Relaxed structures from a DFT study of these cases:
- a 2-atom W cluster on bare GaN(10-10)
- a single W adatom on bare GaN(10-10)
- a 3-atom W cluster on bare GaN(10-10)
- a 4-atom W cluster on bare GaN(10-10)
- a 5-atom W cluster on bare GaN(10-10)
- a 6-atom W cluster on bare GaN(10-10)

They can include metastable forms and reference structures, such as a clean host or a free molecule. Learned potentials proposed many of the starting structures, and made any amorphous part.

A slab (Ga48N48W5), relaxed in r2SCAN+rVV10 with the first 48 atoms held:
101
Lattice="10.8451 0 0 -4.9375 9.0948 0 0 0 27.6" pbc="T T F"
N 8.517 0.959 2
N 0.464 2.475 2
N 3.256 3.991 2
N 6.048 5.507 2
N -2.005 7.022 2
N 0.787 8.538 2
Ga 1.319 0.9 2.248
Ga 4.111 2.416 2.248
Ga 6.903 3.932 2.248
Ga -1.15 5.448 2.248
Ga 1.642 6.964 2.248
Ga 4.434 8.479 2.248
Ga 6.825 0.746 2.797
Ga -1.228 2.262 2.797
Ga 1.564 3.778 2.797
Ga 4.356 5.293 2.797
Ga -3.697 6.809 2.797
Ga -0.904 8.325 2.797
N 3.105 0.939 2.882
N 5.898 2.455 2.882
N -2.156 3.97 2.882
N 0.637 5.486 2.882
N 3.429 7.002 2.882
N -4.624 8.518 2.882
N 7.118 0.207 4.729
N -0.935 1.723 4.729
N 1.857 3.238 4.729
N 4.649 4.754 4.729
N -3.404 6.27 4.729
N -0.612 7.786 4.729
Ga -0.011 0.02 4.779
Ga 2.781 1.536 4.779
Ga 5.573 3.052 4.779
Ga -2.48 4.567 4.779
Ga 0.312 6.083 4.779
Ga 3.105 7.599 4.779
N 1.699 0.199 5.649
Ga 8.215 1.514 5.622
N 4.491 1.715 5.649
Ga 0.162 3.03 5.622
N 7.284 3.231 5.649
Ga 2.955 4.546 5.622
N -0.77 4.747 5.649
Ga 5.747 6.062 5.622
N 2.023 6.263 5.649
Ga -2.306 7.578 5.622
N 4.815 7.778 5.649
Ga 0.486 9.093 5.622
Ga 1.417 0.776 7.483
N 8.495 0.946 7.461
Ga 4.179 2.264 7.53
N 0.486 2.486 7.468
Ga 6.942 3.786 7.476
N 3.258 3.999 7.525
Ga -1.061 5.33 7.478
N 6.028 5.496 7.462
Ga 1.737 6.839 7.528
N -1.983 7.034 7.462
Ga 4.476 8.329 7.478
N 0.789 8.552 7.529
Ga 9.592 2.287 8.28
N 8.679 3.982 8.302
Ga -3.703 6.823 8.329
N 6.212 8.521 8.266
N 5.885 2.474 8.421
Ga 1.551 3.785 8.408
Ga 4.365 5.344 8.434
N 0.629 5.501 8.415
Ga -0.941 8.344 8.424
Ga 6.847 0.775 8.454
N 3.068 0.966 8.464
N 3.426 7.052 8.472
N 9.888 1.636 10.06
Ga 8.292 4.57 10.088
N -3.396 6.26 10.107
Ga 5.923 8.979 10.075
Ga 5.519 3.012 10.294
N 4.681 4.765 10.313
Ga 0.391 6.123 10.262
N -0.628 7.757 10.309
N 7.199 0.234 10.382
Ga 2.787 1.421 10.424
N 1.857 3.185 10.4
Ga 3.188 7.597 10.436
Ga 5.383 0.107 10.932
N -0.764 4.676 11.011
Ga 2.916 4.681 10.954
N 7.261 3.269 11.051
N 1.59 0.108 11.155
N 4.497 1.684 11.174
W 0.001 2.898 11.152
N 2.034 6.262 11.171
N 4.942 7.8 11.209
Ga 5.868 6.057 11.33
Ga -2.368 7.459 11.307
Ga 8.292 1.567 11.402
Ga -4.749 8.839 12.727
W 7.419 3.998 12.933
W -1.274 4.772 12.967
W -0.851 2.317 13.313
W -3.397 6.373 13.508

A slab (Ga48N48W5, net moment 2 μB), relaxed in PBEsol with the first 48 atoms held:
101
Lattice="10.8451 0 0 -4.9375 9.0948 0 0 0 27.6" pbc="T T F"
N 8.517 0.959 2
N 0.464 2.475 2
N 3.256 3.991 2
N 6.048 5.507 2
N -2.005 7.022 2
N 0.787 8.538 2
Ga 1.319 0.9 2.248
Ga 4.111 2.416 2.248
Ga 6.903 3.932 2.248
Ga -1.15 5.448 2.248
Ga 1.642 6.964 2.248
Ga 4.434 8.479 2.248
Ga 6.825 0.746 2.797
Ga -1.228 2.262 2.797
Ga 1.564 3.778 2.797
Ga 4.356 5.293 2.797
Ga -3.697 6.809 2.797
Ga -0.904 8.325 2.797
N 3.105 0.939 2.882
N 5.898 2.455 2.882
N -2.156 3.97 2.882
N 0.637 5.486 2.882
N 3.429 7.002 2.882
N -4.624 8.518 2.882
N 7.118 0.207 4.729
N -0.935 1.723 4.729
N 1.857 3.238 4.729
N 4.649 4.754 4.729
N -3.404 6.27 4.729
N -0.612 7.786 4.729
Ga -0.011 0.02 4.779
Ga 2.781 1.536 4.779
Ga 5.573 3.052 4.779
Ga -2.48 4.567 4.779
Ga 0.312 6.083 4.779
Ga 3.105 7.599 4.779
N 1.699 0.199 5.649
Ga 8.215 1.514 5.622
N 4.491 1.715 5.649
Ga 0.162 3.03 5.622
N 7.284 3.231 5.649
Ga 2.955 4.546 5.622
N -0.77 4.747 5.649
Ga 5.747 6.062 5.622
N 2.023 6.263 5.649
Ga -2.306 7.578 5.622
N 4.815 7.778 5.649
Ga 0.486 9.093 5.622
Ga 1.373 0.755 7.475
N 8.509 0.963 7.512
Ga 4.202 2.291 7.476
N 0.448 2.469 7.46
Ga 6.987 3.798 7.517
N 3.27 4 7.46
Ga -1.091 5.317 7.496
N 6.049 5.517 7.512
Ga 1.72 6.844 7.495
N -2.004 7.029 7.49
Ga 4.5 8.335 7.519
N 0.782 8.541 7.489
N 3.108 0.932 8.287
Ga 1.538 3.827 8.311
Ga 6.793 0.743 8.424
Ga -1.224 2.297 8.405
N 5.886 2.473 8.414
N -2.157 4.008 8.444
Ga 4.324 5.311 8.404
N 0.615 5.528 8.369
Ga -3.677 6.836 8.424
N 3.397 7.025 8.448
Ga -0.905 8.328 8.436
N -4.634 8.54 8.419
Ga 2.774 1.537 10.053
N 1.861 3.224 10.064
Ga 0.328 6.067 10.223
N 7.084 0.159 10.324
N -0.909 1.711 10.288
Ga 5.639 3.064 10.277
Ga 8.375 4.525 10.346
N 4.645 4.728 10.285
N -3.349 6.271 10.322
N -0.599 7.774 10.29
Ga 5.852 9.064 10.286
Ga 3.13 7.562 10.355
Ga 8.144 1.621 10.908
Ga 5.694 6.181 10.91
N 1.707 0.281 11.036
N 4.409 1.769 11.026
Ga 0.326 2.914 11.227
N 7.291 3.216 11.182
Ga 2.969 4.333 11.224
N -0.718 4.737 11.172
N 2.009 6.196 11.182
N 4.82 7.764 11.189
Ga -2.219 7.538 11.4
Ga 0.457 9.031 11.397
W 2.011 0.573 12.912
W 3.991 1.702 12.906
W -0.264 4.761 13.088
W 1.732 5.787 13.098
W 1.835 3.227 13.352

A slab (Ga48N48W5, net moment 1.9 μB), relaxed in rev-vdW-DF2 with the first 48 atoms held:
101
Lattice="10.8451 0 0 -4.9375 9.0948 0 0 0 27.6" pbc="T T F"
N 8.517 0.959 2
N 0.464 2.475 2
N 3.256 3.991 2
N 6.048 5.507 2
N -2.005 7.022 2
N 0.787 8.538 2
Ga 1.319 0.9 2.248
Ga 4.111 2.416 2.248
Ga 6.903 3.932 2.248
Ga -1.15 5.448 2.248
Ga 1.642 6.964 2.248
Ga 4.434 8.479 2.248
Ga 6.825 0.746 2.797
Ga -1.228 2.262 2.797
Ga 1.564 3.778 2.797
Ga 4.356 5.293 2.797
Ga -3.697 6.809 2.797
Ga -0.904 8.325 2.797
N 3.105 0.939 2.882
N 5.898 2.455 2.882
N -2.156 3.97 2.882
N 0.637 5.486 2.882
N 3.429 7.002 2.882
N -4.624 8.518 2.882
N 7.118 0.207 4.729
N -0.935 1.723 4.729
N 1.857 3.238 4.729
N 4.649 4.754 4.729
N -3.404 6.27 4.729
N -0.612 7.786 4.729
Ga -0.011 0.02 4.779
Ga 2.781 1.536 4.779
Ga 5.573 3.052 4.779
Ga -2.48 4.567 4.779
Ga 0.312 6.083 4.779
Ga 3.105 7.599 4.779
N 1.699 0.199 5.649
Ga 8.215 1.514 5.622
N 4.491 1.715 5.649
Ga 0.162 3.03 5.622
N 7.284 3.231 5.649
Ga 2.955 4.546 5.622
N -0.77 4.747 5.649
Ga 5.747 6.062 5.622
N 2.023 6.263 5.649
Ga -2.306 7.578 5.622
N 4.815 7.778 5.649
Ga 0.486 9.093 5.622
Ga 1.374 0.751 7.492
N 8.508 0.965 7.527
Ga 4.205 2.288 7.493
N 0.449 2.47 7.474
Ga 6.987 3.795 7.537
N 3.269 4 7.474
Ga -1.091 5.313 7.513
N 6.048 5.517 7.527
Ga 1.723 6.841 7.512
N -2.005 7.03 7.505
Ga 4.503 8.334 7.538
N 0.781 8.542 7.505
N 3.108 0.933 8.323
Ga 1.541 3.82 8.349
Ga -1.222 2.292 8.438
Ga 4.326 5.307 8.438
N 0.615 5.526 8.401
Ga 6.795 0.74 8.458
N 5.883 2.474 8.454
N -2.158 4.006 8.48
Ga -3.677 6.832 8.458
N 3.398 7.025 8.483
Ga -0.903 8.323 8.474
N -4.633 8.541 8.458
Ga 2.78 1.528 10.1
N 1.861 3.225 10.116
N -0.906 1.716 10.336
Ga 5.636 3.058 10.333
N 4.639 4.729 10.334
Ga 0.327 6.066 10.261
N -0.604 7.779 10.342
Ga 5.857 9.062 10.34
N 7.085 0.163 10.366
Ga 8.374 4.523 10.395
N -3.353 6.272 10.365
Ga 3.132 7.562 10.404
Ga 8.15 1.616 10.995
Ga 5.695 6.173 10.998
N 1.708 0.291 11.118
N 4.401 1.771 11.112
N -0.721 4.745 11.239
N 2.001 6.205 11.247
Ga 0.33 2.915 11.303
N 7.287 3.22 11.261
Ga 2.964 4.333 11.301
N 4.818 7.769 11.266
Ga -2.213 7.514 11.491
Ga 0.475 9.013 11.486
W 1.995 0.579 13.002
W 3.991 1.707 12.999
W -0.292 4.797 13.168
W 1.714 5.836 13.177
W 1.825 3.254 13.452

A slab (Ga48N48W5), relaxed in PBEsol with the first 48 atoms held:
101
Lattice="10.8451 0 0 -4.9375 9.0948 0 0 0 27.6" pbc="T T F"
N 8.517 0.959 2
N 0.464 2.475 2
N 3.256 3.991 2
N 6.048 5.507 2
N -2.005 7.022 2
N 0.787 8.538 2
Ga 1.319 0.9 2.248
Ga 4.111 2.416 2.248
Ga 6.903 3.932 2.248
Ga -1.15 5.448 2.248
Ga 1.642 6.964 2.248
Ga 4.434 8.479 2.248
Ga 6.825 0.746 2.797
Ga -1.228 2.262 2.797
Ga 1.564 3.778 2.797
Ga 4.356 5.293 2.797
Ga -3.697 6.809 2.797
Ga -0.904 8.325 2.797
N 3.105 0.939 2.882
N 5.898 2.455 2.882
N -2.156 3.97 2.882
N 0.637 5.486 2.882
N 3.429 7.002 2.882
N -4.624 8.518 2.882
N 7.118 0.207 4.729
N -0.935 1.723 4.729
N 1.857 3.238 4.729
N 4.649 4.754 4.729
N -3.404 6.27 4.729
N -0.612 7.786 4.729
Ga -0.011 0.02 4.779
Ga 2.781 1.536 4.779
Ga 5.573 3.052 4.779
Ga -2.48 4.567 4.779
Ga 0.312 6.083 4.779
Ga 3.105 7.599 4.779
N 1.699 0.199 5.649
Ga 8.215 1.514 5.622
N 4.491 1.715 5.649
Ga 0.162 3.03 5.622
N 7.284 3.231 5.649
Ga 2.955 4.546 5.622
N -0.77 4.747 5.649
Ga 5.747 6.062 5.622
N 2.023 6.263 5.649
Ga -2.306 7.578 5.622
N 4.815 7.778 5.649
Ga 0.486 9.093 5.622
N 8.546 0.964 7.436
N 0.767 8.517 7.437
Ga 1.397 0.756 7.528
Ga 4.174 2.289 7.506
N 0.486 2.485 7.484
Ga 6.976 3.81 7.506
N 3.26 3.999 7.488
Ga -1.073 5.303 7.528
N 6.04 5.508 7.488
Ga 1.722 6.815 7.51
N -2.026 7.009 7.484
Ga 4.516 8.331 7.509
Ga 6.794 0.803 8.222
Ga -1.233 2.295 8.342
Ga -0.93 8.347 8.342
N 5.871 2.503 8.425
Ga 1.585 3.797 8.415
Ga 4.36 5.287 8.431
N 0.646 5.503 8.445
Ga 7.121 6.802 8.417
N 3.432 6.995 8.434
N 6.201 8.519 8.445
N 3.104 0.978 8.452
N 8.657 3.993 8.452
N 7.14 0.17 9.942
N -0.878 1.692 10.175
N -0.616 7.723 10.174
Ga 5.584 3.032 10.325
N 1.905 3.243 10.319
N 4.653 4.747 10.302
Ga 0.298 6.012 10.332
N 7.411 6.232 10.32
Ga 3.122 7.574 10.269
Ga -4.882 9.085 10.334
Ga 2.802 1.505 10.374
Ga 8.378 4.534 10.375
Ga 8.217 1.405 10.906
Ga 0.1 3.134 10.926
Ga -2.358 7.685 10.93
Ga 0.582 9.03 10.906
N 1.725 0.185 11.189
N -0.772 4.718 11.19
N 4.553 1.656 11.275
N 7.299 3.146 11.273
Ga 2.966 4.593 11.323
Ga 5.704 6.075 11.341
N 1.981 6.348 11.358
N 4.763 7.862 11.359
W 1.655 7.73 12.862
W 3.781 8.888 12.866
W 5.259 1.131 13.121
W 7.346 2.263 13.124
W 7.063 0.305 14.637

A slab (Ga48N48W5), relaxed in rev-vdW-DF2 with the first 48 atoms held:
101
Lattice="10.8451 0 0 -4.9375 9.0948 0 0 0 27.6" pbc="T T F"
N 8.517 0.959 2
N 0.464 2.475 2
N 3.256 3.991 2
N 6.048 5.507 2
N -2.005 7.022 2
N 0.787 8.538 2
Ga 1.319 0.9 2.248
Ga 4.111 2.416 2.248
Ga 6.903 3.932 2.248
Ga -1.15 5.448 2.248
Ga 1.642 6.964 2.248
Ga 4.434 8.479 2.248
Ga 6.825 0.746 2.797
Ga -1.228 2.262 2.797
Ga 1.564 3.778 2.797
Ga 4.356 5.293 2.797
Ga -3.697 6.809 2.797
Ga -0.904 8.325 2.797
N 3.105 0.939 2.882
N 5.898 2.455 2.882
N -2.156 3.97 2.882
N 0.637 5.486 2.882
N 3.429 7.002 2.882
N -4.624 8.518 2.882
N 7.118 0.207 4.729
N -0.935 1.723 4.729
N 1.857 3.238 4.729
N 4.649 4.754 4.729
N -3.404 6.27 4.729
N -0.612 7.786 4.729
Ga -0.011 0.02 4.779
Ga 2.781 1.536 4.779
Ga 5.573 3.052 4.779
Ga -2.48 4.567 4.779
Ga 0.312 6.083 4.779
Ga 3.105 7.599 4.779
N 1.699 0.199 5.649
Ga 8.215 1.514 5.622
N 4.491 1.715 5.649
Ga 0.162 3.03 5.622
N 7.284 3.231 5.649
Ga 2.955 4.546 5.622
N -0.77 4.747 5.649
Ga 5.747 6.062 5.622
N 2.023 6.263 5.649
Ga -2.306 7.578 5.622
N 4.815 7.778 5.649
Ga 0.486 9.093 5.622
Ga 1.398 0.755 7.547
N 8.543 0.966 7.453
Ga 4.174 2.285 7.524
N 0.485 2.488 7.501
Ga 6.978 3.808 7.524
N 3.258 4 7.504
Ga -1.071 5.302 7.547
N 6.039 5.509 7.503
Ga 1.721 6.811 7.523
N -2.027 7.011 7.501
Ga 4.519 8.331 7.523
N 0.767 8.519 7.453
Ga 6.798 0.796 8.265
Ga -1.231 2.292 8.378
Ga -0.929 8.344 8.378
N 3.103 0.98 8.49
N 5.872 2.502 8.457
Ga 1.588 3.794 8.455
N 8.657 3.994 8.49
Ga 4.363 5.282 8.468
N 0.645 5.505 8.481
Ga 7.122 6.798 8.454
N 3.432 6.995 8.453
N 6.201 8.521 8.481
N 7.141 0.162 10.001
N -0.882 1.694 10.223
N -0.617 7.725 10.223
Ga 3.129 7.554 10.294
Ga 2.799 1.507 10.428
Ga 5.579 3.039 10.364
N 1.905 3.251 10.371
Ga 8.38 4.536 10.427
N 4.647 4.758 10.352
Ga 0.303 6.008 10.383
N 7.404 6.236 10.371
Ga -4.88 9.082 10.382
Ga 8.223 1.389 10.981
Ga 0.105 3.124 11.021
Ga -2.355 7.676 11.02
Ga 0.584 9.021 10.982
N 1.721 0.189 11.267
N 4.557 1.661 11.34
N 7.292 3.146 11.339
N -0.773 4.722 11.268
Ga 2.975 4.582 11.445
Ga 5.706 6.061 11.447
N 1.979 6.375 11.419
N 4.745 7.876 11.42
W 1.661 7.717 12.974
W 3.797 8.873 12.974
W 5.249 1.146 13.201
W 7.351 2.289 13.197
W 7.054 0.328 14.735

A slab (Ga48N48W6, net moment 2 μB), relaxed in r2SCAN+rVV10 with the first 48 atoms held:
102
Lattice="10.8451 0 0 -4.9375 9.0948 0 0 0 27.6" pbc="T T F"
N 8.517 0.959 2
N 0.464 2.475 2
N 3.256 3.991 2
N 6.048 5.507 2
N -2.005 7.022 2
N 0.787 8.538 2
Ga 1.319 0.9 2.248
Ga 4.111 2.416 2.248
Ga 6.903 3.932 2.248
Ga -1.15 5.448 2.248
Ga 1.642 6.964 2.248
Ga 4.434 8.479 2.248
Ga 6.825 0.746 2.797
Ga -1.228 2.262 2.797
Ga 1.564 3.778 2.797
Ga 4.356 5.293 2.797
Ga -3.697 6.809 2.797
Ga -0.904 8.325 2.797
N 3.105 0.939 2.882
N 5.898 2.455 2.882
N -2.156 3.97 2.882
N 0.637 5.486 2.882
N 3.429 7.002 2.882
N -4.624 8.518 2.882
N 7.118 0.207 4.729
N -0.935 1.723 4.729
N 1.857 3.238 4.729
N 4.649 4.754 4.729
N -3.404 6.27 4.729
N -0.612 7.786 4.729
Ga -0.011 0.02 4.779
Ga 2.781 1.536 4.779
Ga 5.573 3.052 4.779
Ga -2.48 4.567 4.779
Ga 0.312 6.083 4.779
Ga 3.105 7.599 4.779
N 1.699 0.199 5.649
Ga 8.215 1.514 5.622
N 4.491 1.715 5.649
Ga 0.162 3.03 5.622
N 7.284 3.231 5.649
Ga 2.955 4.546 5.622
N -0.77 4.747 5.649
Ga 5.747 6.062 5.622
N 2.023 6.263 5.649
Ga -2.306 7.578 5.622
N 4.815 7.778 5.649
Ga 0.486 9.093 5.622
Ga 1.369 0.765 7.467
N 8.511 0.968 7.506
Ga 4.2 2.303 7.464
N 0.464 2.484 7.483
Ga 6.997 3.804 7.505
N 3.244 3.995 7.481
Ga -1.083 5.311 7.497
N 6.037 5.507 7.491
Ga 1.717 6.833 7.498
N -2.006 7.021 7.465
Ga 4.498 8.342 7.506
N 0.785 8.539 7.477
N 3.102 0.955 8.28
Ga 6.794 0.749 8.403
Ga -1.213 2.296 8.414
N 5.891 2.48 8.387
Ga 1.544 3.81 8.421
N -2.149 4.003 8.438
Ga 4.316 5.304 8.399
N 0.62 5.51 8.391
Ga -3.692 6.832 8.372
N 3.401 7.024 8.426
Ga -0.917 8.335 8.387
N -4.637 8.542 8.398
Ga 2.761 1.586 10.036
Ga 5.657 3.09 10.234
N 1.849 3.264 10.246
Ga 0.342 6.007 10.236
N -3.376 6.23 10.224
N -0.615 7.729 10.191
N 7.093 0.157 10.294
N -0.909 1.72 10.289
Ga -2.445 4.508 10.341
N 4.63 4.733 10.27
Ga 3.148 7.566 10.316
Ga 5.855 9.075 10.264
N 1.774 0.215 10.933
Ga 8.149 1.615 10.9
N 4.493 1.671 10.922
Ga 5.695 6.169 10.876
N 7.29 3.21 11.164
N 2.022 6.252 11.221
Ga -2.274 7.499 11.21
N 4.839 7.76 11.159
N -0.741 4.739 11.293
Ga 0.479 8.934 11.287
Ga 2.996 4.399 11.435
Ga 0.296 2.864 11.482
W 4.004 1.905 12.718
W 2.027 0.636 12.794
W -0.743 5.788 13.02
W 1.344 6.743 13.04
W -2.509 7.411 13.831
W -0.44 8.529 13.809

A slab (Ga48N48W6), relaxed in r2SCAN+rVV10 with the first 48 atoms held:
102
Lattice="10.8451 0 0 -4.9375 9.0948 0 0 0 27.6" pbc="T T F"
N 8.517 0.959 2
N 0.464 2.475 2
N 3.256 3.991 2
N 6.048 5.507 2
N -2.005 7.022 2
N 0.787 8.538 2
Ga 1.319 0.9 2.248
Ga 4.111 2.416 2.248
Ga 6.903 3.932 2.248
Ga -1.15 5.448 2.248
Ga 1.642 6.964 2.248
Ga 4.434 8.479 2.248
Ga 6.825 0.746 2.797
Ga -1.228 2.262 2.797
Ga 1.564 3.778 2.797
Ga 4.356 5.293 2.797
Ga -3.697 6.809 2.797
Ga -0.904 8.325 2.797
N 3.105 0.939 2.882
N 5.898 2.455 2.882
N -2.156 3.97 2.882
N 0.637 5.486 2.882
N 3.429 7.002 2.882
N -4.624 8.518 2.882
N 7.118 0.207 4.729
N -0.935 1.723 4.729
N 1.857 3.238 4.729
N 4.649 4.754 4.729
N -3.404 6.27 4.729
N -0.612 7.786 4.729
Ga -0.011 0.02 4.779
Ga 2.781 1.536 4.779
Ga 5.573 3.052 4.779
Ga -2.48 4.567 4.779
Ga 0.312 6.083 4.779
Ga 3.105 7.599 4.779
N 1.699 0.199 5.649
Ga 8.215 1.514 5.622
N 4.491 1.715 5.649
Ga 0.162 3.03 5.622
N 7.284 3.231 5.649
Ga 2.955 4.546 5.622
N -0.77 4.747 5.649
Ga 5.747 6.062 5.622
N 2.023 6.263 5.649
Ga -2.306 7.578 5.622
N 4.815 7.778 5.649
Ga 0.486 9.093 5.622
N 0.447 2.455 7.434
N 3.281 3.996 7.44
Ga 1.395 0.75 7.506
N 8.505 0.944 7.48
Ga 4.188 2.27 7.504
Ga 6.979 3.799 7.519
Ga -1.086 5.315 7.504
N 6.067 5.523 7.482
Ga 1.715 6.841 7.502
N -2.003 7.023 7.481
Ga 4.522 8.33 7.526
N 0.776 8.541 7.488
Ga 1.53 3.834 8.234
Ga 9.598 2.288 8.34
Ga 4.351 5.328 8.339
Ga 6.808 0.751 8.371
N 3.111 0.929 8.415
N 5.878 2.458 8.434
N -2.163 4.002 8.427
N 0.612 5.539 8.412
Ga -3.666 6.833 8.436
N 3.396 7.028 8.44
Ga -0.922 8.304 8.424
N -4.616 8.537 8.437
N 1.868 3.197 9.953
Ga 2.767 1.49 10.243
N 9.897 1.66 10.167
N 4.692 4.735 10.186
N 7.101 0.181 10.317
Ga 5.635 3.053 10.319
Ga -2.471 4.556 10.345
Ga 0.334 6.08 10.313
N -3.351 6.278 10.298
N -0.612 7.784 10.298
Ga 5.903 9.043 10.336
Ga 3.124 7.55 10.366
Ga 8.171 1.65 10.91
Ga 0.229 2.977 10.926
Ga 2.939 4.439 10.899
Ga 5.712 6.184 10.893
Ga 5.308 0.135 10.966
N 7.302 3.227 11.171
N -0.718 4.691 11.181
N 4.811 7.749 11.168
N 1.615 0.341 11.328
N 4.453 1.795 11.322
N 2.051 6.194 11.262
Ga -2.237 7.447 11.702
W 1.398 1.666 12.829
W 3.41 2.864 12.936
W -0.049 4.333 13.113
W 2.082 5.243 13.142
W -0.118 2.4 14.638
W 1.909 3.481 14.93

A slab (Ga48N48W6), relaxed in r2SCAN+rVV10 with the first 48 atoms held:
102
Lattice="10.8451 0 0 -4.9375 9.0948 0 0 0 27.6" pbc="T T F"
N 8.517 0.959 2
N 0.464 2.475 2
N 3.256 3.991 2
N 6.048 5.507 2
N -2.005 7.022 2
N 0.787 8.538 2
Ga 1.319 0.9 2.248
Ga 4.111 2.416 2.248
Ga 6.903 3.932 2.248
Ga -1.15 5.448 2.248
Ga 1.642 6.964 2.248
Ga 4.434 8.479 2.248
Ga 6.825 0.746 2.797
Ga -1.228 2.262 2.797
Ga 1.564 3.778 2.797
Ga 4.356 5.293 2.797
Ga -3.697 6.809 2.797
Ga -0.904 8.325 2.797
N 3.105 0.939 2.882
N 5.898 2.455 2.882
N -2.156 3.97 2.882
N 0.637 5.486 2.882
N 3.429 7.002 2.882
N -4.624 8.518 2.882
N 7.118 0.207 4.729
N -0.935 1.723 4.729
N 1.857 3.238 4.729
N 4.649 4.754 4.729
N -3.404 6.27 4.729
N -0.612 7.786 4.729
Ga -0.011 0.02 4.779
Ga 2.781 1.536 4.779
Ga 5.573 3.052 4.779
Ga -2.48 4.567 4.779
Ga 0.312 6.083 4.779
Ga 3.105 7.599 4.779
N 1.699 0.199 5.649
Ga 8.215 1.514 5.622
N 4.491 1.715 5.649
Ga 0.162 3.03 5.622
N 7.284 3.231 5.649
Ga 2.955 4.546 5.622
N -0.77 4.747 5.649
Ga 5.747 6.062 5.622
N 2.023 6.263 5.649
Ga -2.306 7.578 5.622
N 4.815 7.778 5.649
Ga 0.486 9.093 5.622
N 0.448 2.459 7.438
N 3.279 3.996 7.434
Ga 1.397 0.757 7.503
N 8.498 0.951 7.483
Ga 4.191 2.273 7.504
Ga 6.984 3.782 7.523
Ga -1.083 5.317 7.507
N 6.064 5.508 7.477
Ga 1.718 6.833 7.509
N -2.001 7.03 7.492
Ga 4.506 8.338 7.521
N 0.785 8.535 7.483
Ga 1.536 3.837 8.242
Ga 9.599 2.288 8.343
Ga 4.343 5.323 8.344
Ga 6.795 0.741 8.412
N 3.108 0.93 8.414
N 5.878 2.458 8.423
N -2.158 4.009 8.44
N 0.605 5.537 8.425
Ga -3.696 6.823 8.374
N 3.402 7.025 8.433
Ga -0.885 8.33 8.409
N -4.618 8.535 8.429
N 1.883 3.209 9.958
Ga 2.805 1.528 10.246
N 9.911 1.676 10.181
N 4.706 4.728 10.164
N 7.086 0.165 10.292
Ga 5.636 3.021 10.315
Ga 0.321 6.038 10.346
N -3.373 6.258 10.311
N -0.602 7.784 10.305
Ga 5.865 9.061 10.319
Ga -2.435 4.52 10.376
Ga 3.109 7.559 10.365
Ga 8.151 1.617 10.888
Ga 0.268 2.986 10.944
Ga 5.658 6.164 10.926
Ga 2.975 4.428 10.968
Ga -2.365 7.726 10.97
N 7.309 3.209 11.157
N 2.044 6.191 11.227
N 4.811 7.758 11.165
N 1.661 0.25 11.307
N 4.468 1.78 11.276
N -0.729 4.685 11.281
Ga 5.421 0.011 11.41
W 3.47 2.73 12.84
W 1.358 1.709 12.925
W 2.012 5.36 13.143
W 0.044 4.104 13.208
W 3.65 4.389 14.67
W 1.64 3.257 14.939

A slab (Ga48N48W6, net moment 2 μB), relaxed in r2SCAN+rVV10 with the first 48 atoms held:
102
Lattice="10.8451 0 0 -4.9375 9.0948 0 0 0 27.6" pbc="T T F"
N 8.517 0.959 2
N 0.464 2.475 2
N 3.256 3.991 2
N 6.048 5.507 2
N -2.005 7.022 2
N 0.787 8.538 2
Ga 1.319 0.9 2.248
Ga 4.111 2.416 2.248
Ga 6.903 3.932 2.248
Ga -1.15 5.448 2.248
Ga 1.642 6.964 2.248
Ga 4.434 8.479 2.248
Ga 6.825 0.746 2.797
Ga -1.228 2.262 2.797
Ga 1.564 3.778 2.797
Ga 4.356 5.293 2.797
Ga -3.697 6.809 2.797
Ga -0.904 8.325 2.797
N 3.105 0.939 2.882
N 5.898 2.455 2.882
N -2.156 3.97 2.882
N 0.637 5.486 2.882
N 3.429 7.002 2.882
N -4.624 8.518 2.882
N 7.118 0.207 4.729
N -0.935 1.723 4.729
N 1.857 3.238 4.729
N 4.649 4.754 4.729
N -3.404 6.27 4.729
N -0.612 7.786 4.729
Ga -0.011 0.02 4.779
Ga 2.781 1.536 4.779
Ga 5.573 3.052 4.779
Ga -2.48 4.567 4.779
Ga 0.312 6.083 4.779
Ga 3.105 7.599 4.779
N 1.699 0.199 5.649
Ga 8.215 1.514 5.622
N 4.491 1.715 5.649
Ga 0.162 3.03 5.622
N 7.284 3.231 5.649
Ga 2.955 4.546 5.622
N -0.77 4.747 5.649
Ga 5.747 6.062 5.622
N 2.023 6.263 5.649
Ga -2.306 7.578 5.622
N 4.815 7.778 5.649
Ga 0.486 9.093 5.622
Ga 1.376 0.76 7.474
N 8.51 0.965 7.506
Ga 4.2 2.293 7.472
N 0.463 2.48 7.476
Ga 6.98 3.796 7.504
N 3.255 3.995 7.465
Ga -1.088 5.317 7.488
N 6.055 5.517 7.486
Ga 1.716 6.842 7.49
N -1.998 7.032 7.483
Ga 4.494 8.337 7.504
N 0.775 8.539 7.49
N 3.107 0.943 8.303
Ga 6.791 0.744 8.409
Ga -1.221 2.299 8.396
N 5.884 2.47 8.403
Ga 1.544 3.824 8.373
N -2.161 4.001 8.412
Ga 4.33 5.317 8.363
N 0.616 5.524 8.366
Ga -3.676 6.837 8.4
N 3.396 7.026 8.429
Ga -0.913 8.33 8.445
N 6.206 8.536 8.39
Ga 2.785 1.55 10.066
N 1.887 3.249 10.164
N 4.683 4.737 10.203
Ga 0.319 6.084 10.199
Ga 5.821 9.054 10.24
N 7.085 0.169 10.303
N -0.91 1.716 10.274
Ga 5.633 3.051 10.268
Ga 8.347 4.513 10.29
N -3.35 6.261 10.271
Ga 3.119 7.566 10.333
N -0.624 7.775 10.305
Ga 8.147 1.621 10.905
Ga 5.708 6.177 10.877
N 1.663 0.297 10.989
N 4.422 1.752 11.066
N -0.735 4.718 11.098
N 7.287 3.214 11.162
Ga 3.056 4.417 11.217
N 1.985 6.222 11.159
N 4.816 7.748 11.153
Ga 0.327 2.878 11.288
Ga 0.462 9.04 11.383
Ga -2.223 7.437 11.466
W 1.843 0.569 12.836
W 3.793 1.846 12.904
W -0.459 4.83 13.008
W 1.651 5.772 13.067
W 1.283 3.054 13.807
W 3.395 4.157 13.804
